Relaxed structures: P63/mmc MoS2(0001) on P63mc AlN(0001)A

4 cells of MoS2(0001) on 4 of AlN(0001)A, with [1-210] along [11-20]; the film is strained by −2.3% and −2.3% in the plane and +1.6% along its normal. The learned potential PET-MAD placed the film on the substrate, for up to three pairs of terminations. DFT then relaxed up to 6 Å on each side of the interface, with the rest of the substrate held and the rest of the film rigid, and the same atoms of each slab alone.

The interface (36 Al, 16 Mo, 36 N and 32 S atoms), relaxed in r2SCAN+rVV10:
120
Lattice="6.2031 0 0 -3.1016 5.3721 0 0 0 60.48" pbc="T T F"
N 1.55 0.866 7.801
N -0.026 3.592 7.8
N 3.122 3.594 7.797
Al -1.552 4.475 8.247
Al 0.213 1.912 8.333
Al 2.885 1.915 8.332
Al 1.548 4.227 8.332
N -0.023 1.776 10.188
N 3.123 1.777 10.186
N -1.551 4.476 10.216
N 1.55 4.501 10.187
Al 1.55 0.866 10.762
Al 4.651 0.894 10.787
Al -0.026 3.595 10.762
Al 3.126 3.595 10.762
N 1.551 0.895 12.659
N 4.652 0.895 12.659
N 0 3.581 12.659
N 3.102 3.581 12.659
Al 0 1.791 13.247
Al 3.102 1.791 13.247
Al -1.551 4.477 13.247
Al 1.551 4.477 13.247
N 0 1.791 15.145
N 3.102 1.791 15.145
N -1.551 4.477 15.145
N 1.551 4.477 15.145
Al 1.551 0.895 15.733
Al 4.652 0.895 15.733
Al 0 3.581 15.733
Al 3.102 3.581 15.733
N 1.551 0.895 17.631
N 4.652 0.895 17.631
N 0 3.581 17.631
N 3.102 3.581 17.631
Al 0 1.791 18.219
Al 3.102 1.791 18.219
Al -1.551 4.477 18.219
Al 1.551 4.477 18.219
N 0 1.791 20.116
N 3.102 1.791 20.116
N -1.551 4.477 20.116
N 1.551 4.477 20.116
Al 1.551 0.895 20.705
Al 4.652 0.895 20.705
Al 0 3.581 20.705
Al 3.102 3.581 20.705
N 1.551 0.895 22.602
N 4.652 0.895 22.602
N 0 3.581 22.602
N 3.102 3.581 22.602
Al 0 1.791 23.191
Al 3.102 1.791 23.191
Al -1.551 4.477 23.191
Al 1.551 4.477 23.191
N -0.009 1.809 25.104
N 3.098 1.793 25.07
N -1.542 4.472 25.103
N 1.531 4.476 25.104
Al 1.544 0.901 25.635
Al 3.093 3.585 25.635
Al 4.646 0.899 25.657
Al -0.004 3.584 25.769
N 1.558 0.921 27.51
N 4.614 0.918 27.549
N 3.084 3.563 27.511
N -0.014 3.59 27.778
Al 3.076 1.806 27.985
Al -1.659 4.54 28.196
Al -0.009 1.69 28.264
Al 1.634 4.536 28.265
N -3.064 5.352 29.398
S 1.65 2.631 30.576
S -1.469 2.635 30.704
S 0.088 5.33 30.703
S -3.01 5.322 30.993
Mo 0.144 3.501 32.332
Mo 4.689 0.877 32.369
Mo 1.667 0.991 32.364
Mo 3.078 3.436 32.364
S -1.472 2.682 33.919
S -3.013 5.323 33.905
S 0.046 5.309 33.919
S 1.586 2.667 34.042
S 0.042 1.769 37.137
S 3.144 1.769 37.137
S -1.508 4.455 37.137
S 1.593 4.455 37.137
Mo 1.593 0.874 38.714
Mo 4.695 0.874 38.714
Mo 0.043 3.56 38.714
Mo 3.144 3.56 38.714
S 0.042 1.77 40.291
S 3.144 1.77 40.291
S -1.508 4.456 40.291
S 1.593 4.456 40.291
S 1.595 0.874 43.435
S 4.696 0.874 43.435
S 0.044 3.56 43.435
S 3.145 3.56 43.435
Mo 0.044 1.769 45.013
Mo 3.145 1.769 45.013
Mo -1.507 4.455 45.013
Mo 1.595 4.455 45.013
S 1.594 0.874 46.59
S 4.696 0.874 46.59
S 0.043 3.56 46.59
S 3.145 3.56 46.59
S 0.038 1.763 49.632
S 3.14 1.763 49.632
S -1.513 4.449 49.632
S 1.589 4.449 49.632
Mo 1.59 0.867 51.21
Mo 4.692 0.867 51.21
Mo 0.04 3.553 51.21
Mo 3.141 3.553 51.21
S 0.039 1.764 52.787
S 3.141 1.764 52.787
S -1.512 4.45 52.787
S 1.59 4.45 52.787

The strained slab of P63/mmc MoS2(0001) alone (16 Mo and 32 S atoms), relaxed in r2SCAN+rVV10:
48
Lattice="6.2031 0 0 -3.1016 5.3721 0 0 0 35.84" pbc="T T F"
S 6.198 0 6.939
S 1.546 2.686 6.939
S 4.648 2.686 6.939
S -0.004 5.371 6.939
Mo 1.547 0.895 8.518
Mo 4.648 0.895 8.519
Mo -0.004 3.581 8.519
Mo 3.097 3.581 8.518
S 3.097 0 10.097
S 1.547 2.685 10.096
S 4.648 2.686 10.097
S 3.098 5.371 10.096
S 0 1.792 13.19
S 3.101 1.792 13.19
S -1.551 4.478 13.19
S 1.55 4.478 13.19
Mo 1.551 0.897 14.767
Mo 4.652 0.897 14.767
Mo 0 3.583 14.767
Mo 3.101 3.583 14.767
S 0 1.793 16.345
S 3.101 1.793 16.345
S -1.551 4.479 16.345
S 1.55 4.479 16.345
S 1.552 0.896 19.488
S 4.653 0.896 19.488
S 0.001 3.582 19.488
S 3.103 3.582 19.488
Mo 0.001 1.792 21.066
Mo 3.103 1.792 21.066
Mo -1.55 4.478 21.066
Mo 1.552 4.478 21.066
S 1.551 0.897 22.643
S 4.653 0.897 22.643
S 0.001 3.583 22.643
S 3.102 3.583 22.643
S -0.005 1.786 25.686
S 3.097 1.786 25.686
S -1.555 4.472 25.686
S 1.546 4.472 25.686
Mo 1.548 0.89 27.263
Mo 4.649 0.89 27.263
Mo -0.003 3.576 27.263
Mo 3.098 3.576 27.263
S -0.004 1.787 28.84
S 3.098 1.787 28.84
S -1.555 4.473 28.84
S 1.547 4.473 28.84
